Relaxed structures: P63/mmc MoS2(0001) on R-3m NaN3(11-20)

10 cells of MoS2(0001) on 3 of NaN3(11-20), with [11-20] along [2-201]; the film is strained by +4.7% and +2.7% in the plane and −1.4% along its normal. The learned potential PET-MAD placed the film on the substrate, for up to three pairs of terminations. DFT then relaxed up to 6 Å on each side of the interface, with the rest of the substrate held and the rest of the film rigid, and the same atoms of each slab alone.

The interface (40 Mo, 99 N, 33 Na and 80 S atoms), relaxed in r2SCAN+rVV10:
252
Lattice="3.1814 5.7048 0 -13.2649 5.7048 0 0 0 56" pbc="T T F"
N -4.938 2.227 7.04
N 0.544 2.227 7.04
N -7.239 7.931 7.04
N -3.938 2.838 7.058
N 1.544 2.838 7.058
N -2.939 3.45 7.077
N -6.239 8.543 7.058
N -10.721 9.155 7.077
N -5.239 9.155 7.077
Na -7.813 5.689 7.228
Na -2.331 5.689 7.228
Na 3.151 5.689 7.228
Na -1.175 2.843 8.761
Na -8.958 8.548 8.761
Na -3.476 8.548 8.761
N -11.606 5.206 8.871
N -6.123 5.206 8.871
N -0.641 5.206 8.871
N -10.541 5.694 8.884
N -5.059 5.694 8.884
N 0.423 5.694 8.884
N -9.478 6.184 8.903
N -3.996 6.184 8.903
N 1.486 6.184 8.903
N -4.986 2.408 10.612
N 0.496 2.408 10.612
N -3.9 2.851 10.624
N 1.582 2.851 10.624
N -2.814 3.292 10.639
N -7.287 8.113 10.612
N -6.201 8.556 10.624
N -10.597 8.997 10.639
N -5.115 8.997 10.639
Na -7.787 5.701 10.662
Na -2.305 5.701 10.662
Na 3.177 5.701 10.662
Na -6.632 2.852 12.427
Na -1.15 2.852 12.427
N -11.617 5.264 12.427
N -6.135 5.264 12.427
N -0.653 5.264 12.427
N -10.524 5.705 12.427
N -5.042 5.705 12.427
N 0.44 5.705 12.427
N -9.431 6.146 12.427
N -3.948 6.146 12.427
N 1.534 6.146 12.427
Na -8.933 8.557 12.427
Na 0 0 14.203
N -4.985 2.412 14.203
N 0.497 2.412 14.203
N -3.891 2.852 14.203
N 1.591 2.852 14.203
N -2.798 3.293 14.203
Na -7.783 5.705 14.203
Na -2.301 5.705 14.203
N -7.286 8.116 14.203
N -6.192 8.557 14.203
N -10.581 8.998 14.203
N -5.099 8.998 14.203
Na -6.632 2.852 15.979
Na -1.15 2.852 15.979
N -11.617 5.264 15.979
N -6.135 5.264 15.979
N -0.653 5.264 15.979
N -10.524 5.705 15.979
N -5.042 5.705 15.979
N 0.44 5.705 15.979
N -9.431 6.146 15.979
N -3.948 6.146 15.979
N 1.534 6.146 15.979
Na -8.933 8.557 15.979
Na 0 0 17.754
N -4.985 2.412 17.754
N 0.497 2.412 17.754
N -3.891 2.852 17.754
N 1.591 2.852 17.754
N -2.798 3.293 17.754
Na -7.783 5.705 17.754
Na -2.301 5.705 17.754
N -7.286 8.116 17.754
N -6.192 8.557 17.754
N -10.581 8.998 17.754
N -5.099 8.998 17.754
Na -6.632 2.852 19.53
Na -1.15 2.852 19.53
N -11.617 5.264 19.53
N -6.135 5.264 19.53
N -0.653 5.264 19.53
N -10.524 5.705 19.53
N -5.042 5.705 19.53
N 0.44 5.705 19.53
N -9.431 6.146 19.53
N -3.948 6.146 19.53
N 1.534 6.146 19.53
Na -8.933 8.557 19.53
N -4.934 2.433 21.206
N 0.576 2.426 21.219
N -7.226 8.143 21.239
N -3.853 2.88 21.289
Na -13.211 5.733 21.304
Na -7.741 5.74 21.315
Na -2.27 5.741 21.307
N -11.607 8.579 21.296
N -6.144 8.586 21.322
N -2.771 3.328 21.374
N -10.525 9.026 21.373
N -5.06 9.03 21.405
N -11.459 5.311 23.044
N -5.975 5.344 23.006
N -0.497 5.281 22.961
N 0.565 5.77 23.036
Na -1.006 2.915 23.071
Na -6.471 2.959 23.119
N -10.389 5.785 23.118
N -4.906 5.814 23.104
N 1.627 6.259 23.117
Na -8.782 8.636 23.136
N -9.319 6.258 23.192
N -3.836 6.285 23.205
N -4.559 2.385 24.497
N 0.726 2.331 24.672
N -3.557 2.974 24.66
Na -13.136 5.777 24.748
N -6.886 8.125 24.654
N -11.525 8.622 24.716
N -2.553 3.555 24.833
Na -2.055 5.846 24.751
Na -7.559 5.882 24.794
N -5.883 8.722 24.768
N -10.508 9.202 24.791
N -8.057 3.604 24.902
S -1.49 1.871 27.635
S -9.775 4.731 27.648
S 0.102 4.726 27.634
S -4.89 7.566 27.645
S -6.474 4.735 27.651
S -3.205 4.737 27.658
S -11.451 7.573 27.659
S -8.189 7.577 27.652
S -1.604 7.572 27.652
S -9.864 10.442 27.666
Mo -6.443 2.823 29.161
Mo -3.148 2.823 29.16
Mo 0.142 2.823 29.156
Mo -11.42 5.684 29.187
Mo -8.14 5.679 29.173
Mo -4.85 5.682 29.186
Mo -1.56 5.675 29.169
Mo 1.731 5.683 29.168
Mo -9.833 8.532 29.178
Mo -6.547 8.528 29.16
S -1.491 1.878 30.681
S -9.764 4.72 30.692
S -6.484 4.72 30.692
S -3.186 4.72 30.692
S 0.1 4.723 30.68
S -11.469 7.589 30.697
S -8.174 7.579 30.692
S -4.89 7.586 30.691
S -1.599 7.578 30.684
S -9.879 10.438 30.697
S -6.421 2.826 33.775
S -3.132 2.826 33.775
S 0.158 2.826 33.775
S -11.409 5.678 33.775
S -8.119 5.678 33.775
S -4.83 5.678 33.775
S -1.541 5.678 33.775
S 1.748 5.678 33.775
S -9.818 8.531 33.775
S -6.529 8.531 33.775
Mo -1.474 1.874 35.3
Mo -9.751 4.727 35.3
Mo -6.462 4.727 35.3
Mo -3.173 4.727 35.3
Mo 0.117 4.727 35.3
Mo -11.45 7.579 35.3
Mo -8.16 7.579 35.3
Mo -4.871 7.579 35.3
Mo -1.582 7.579 35.3
Mo -9.859 10.431 35.3
S -6.423 2.825 36.825
S -3.133 2.825 36.825
S 0.156 2.825 36.825
S -11.411 5.677 36.825
S -8.121 5.677 36.825
S -4.832 5.677 36.825
S -1.543 5.677 36.825
S 1.747 5.677 36.825
S -9.82 8.53 36.825
S -6.531 8.53 36.825
S -1.478 1.873 39.89
S -9.756 4.725 39.89
S -6.466 4.725 39.89
S -3.177 4.725 39.89
S 0.112 4.725 39.89
S -11.454 7.578 39.89
S -8.165 7.578 39.89
S -4.876 7.578 39.89
S -1.586 7.578 39.89
S -9.864 10.43 39.89
Mo -6.425 2.825 41.414
Mo -3.135 2.825 41.414
Mo 0.154 2.825 41.414
Mo -11.413 5.678 41.414
Mo -8.123 5.678 41.414
Mo -4.834 5.678 41.414
Mo -1.545 5.678 41.414
Mo 1.744 5.678 41.414
Mo -9.822 8.53 41.414
Mo -6.533 8.53 41.414
S -1.478 1.872 42.938
S -9.755 4.725 42.938
S -6.465 4.725 42.938
S -3.176 4.725 42.938
S 0.113 4.725 42.938
S -11.453 7.577 42.938
S -8.164 7.577 42.938
S -4.875 7.577 42.938
S -1.586 7.577 42.938
S -9.863 10.43 42.938
S -6.416 2.827 45.977
S -3.126 2.827 45.977
S 0.163 2.827 45.977
S -11.403 5.679 45.977
S -8.114 5.679 45.977
S -4.825 5.679 45.977
S -1.536 5.679 45.977
S 1.754 5.679 45.977
S -9.813 8.532 45.977
S -6.524 8.532 45.977
Mo -1.469 1.874 47.503
Mo -9.746 4.726 47.503
Mo -6.457 4.726 47.503
Mo -3.167 4.726 47.503
Mo 0.122 4.726 47.503
Mo -11.444 7.579 47.503
Mo -8.155 7.579 47.503
Mo -4.866 7.579 47.503
Mo -1.577 7.579 47.503
Mo -9.854 10.431 47.503
S -6.416 2.825 49.027
S -3.127 2.825 49.027
S 0.163 2.825 49.027
S -11.404 5.678 49.027
S -8.114 5.678 49.027
S -4.825 5.678 49.027
S -1.536 5.678 49.027
S 1.753 5.678 49.027
S -9.813 8.53 49.027
S -6.524 8.53 49.027

The strained slab of P63/mmc MoS2(0001) alone (40 Mo and 80 S atoms), relaxed in r2SCAN+rVV10:
120
Lattice="3.1814 5.7048 0 -13.2649 5.7048 0 0 0 34.56" pbc="T T F"
S -1.489 1.861 6.598
S -9.766 4.713 6.598
S -6.477 4.713 6.598
S -3.188 4.713 6.598
S 0.101 4.713 6.598
S -11.465 7.566 6.598
S -8.176 7.566 6.598
S -4.887 7.566 6.598
S -1.597 7.566 6.598
S -9.874 10.418 6.598
Mo -6.437 2.812 8.117
Mo -3.147 2.812 8.117
Mo 0.142 2.812 8.117
Mo -11.424 5.665 8.117
Mo -8.135 5.665 8.117
Mo -4.846 5.665 8.117
Mo -1.557 5.665 8.117
Mo 1.733 5.665 8.117
Mo -9.834 8.517 8.117
Mo -6.545 8.517 8.117
S -1.489 1.861 9.636
S -9.767 4.713 9.637
S -6.477 4.713 9.637
S -3.188 4.713 9.636
S 0.101 4.713 9.636
S -11.465 7.565 9.637
S -8.176 7.566 9.637
S -4.887 7.565 9.636
S -1.597 7.565 9.636
S -9.874 10.418 9.637
S -6.423 2.806 12.696
S -3.134 2.806 12.696
S 0.155 2.806 12.696
S -11.411 5.658 12.696
S -8.122 5.658 12.696
S -4.832 5.658 12.696
S -1.543 5.658 12.696
S 1.746 5.658 12.696
S -9.82 8.511 12.696
S -6.531 8.511 12.696
Mo -1.476 1.854 14.22
Mo -9.754 4.707 14.22
Mo -6.464 4.707 14.22
Mo -3.175 4.707 14.22
Mo 0.114 4.707 14.22
Mo -11.452 7.559 14.22
Mo -8.163 7.559 14.22
Mo -4.874 7.559 14.22
Mo -1.584 7.559 14.22
Mo -9.861 10.411 14.22
S -6.425 2.805 15.746
S -3.136 2.805 15.746
S 0.153 2.805 15.746
S -11.413 5.657 15.746
S -8.124 5.657 15.746
S -4.834 5.657 15.746
S -1.545 5.657 15.746
S 1.744 5.657 15.746
S -9.822 8.51 15.746
S -6.533 8.51 15.746
S -1.481 1.853 18.811
S -9.758 4.705 18.811
S -6.469 4.705 18.811
S -3.18 4.705 18.811
S 0.11 4.705 18.811
S -11.457 7.558 18.811
S -8.167 7.558 18.811
S -4.878 7.558 18.811
S -1.589 7.558 18.811
S -9.866 10.41 18.811
Mo -6.427 2.805 20.335
Mo -3.138 2.805 20.335
Mo 0.151 2.805 20.335
Mo -11.415 5.657 20.335
Mo -8.126 5.657 20.335
Mo -4.837 5.657 20.335
Mo -1.547 5.657 20.335
Mo 1.742 5.658 20.335
Mo -9.824 8.51 20.335
Mo -6.535 8.51 20.335
S -1.48 1.852 21.859
S -9.757 4.705 21.859
S -6.468 4.705 21.859
S -3.179 4.705 21.859
S 0.111 4.705 21.859
S -11.456 7.557 21.859
S -8.166 7.557 21.859
S -4.877 7.557 21.859
S -1.588 7.557 21.859
S -9.865 10.409 21.859
S -6.418 2.807 24.898
S -3.129 2.807 24.898
S 0.16 2.807 24.898
S -11.406 5.659 24.898
S -8.117 5.659 24.898
S -4.827 5.659 24.898
S -1.538 5.659 24.898
S 1.751 5.659 24.898
S -9.815 8.512 24.898
S -6.526 8.512 24.898
Mo -1.471 1.854 26.424
Mo -9.748 4.706 26.424
Mo -6.459 4.706 26.424
Mo -3.17 4.706 26.424
Mo 0.119 4.706 26.424
Mo -11.447 7.558 26.424
Mo -8.158 7.559 26.424
Mo -4.868 7.559 26.424
Mo -1.579 7.558 26.424
Mo -9.856 10.411 26.424
S -6.418 2.805 27.948
S -3.129 2.805 27.948
S 0.16 2.805 27.948
S -11.406 5.658 27.948
S -8.117 5.658 27.948
S -4.828 5.658 27.948
S -1.538 5.658 27.948
S 1.751 5.658 27.948
S -9.815 8.51 27.948
S -6.526 8.51 27.948
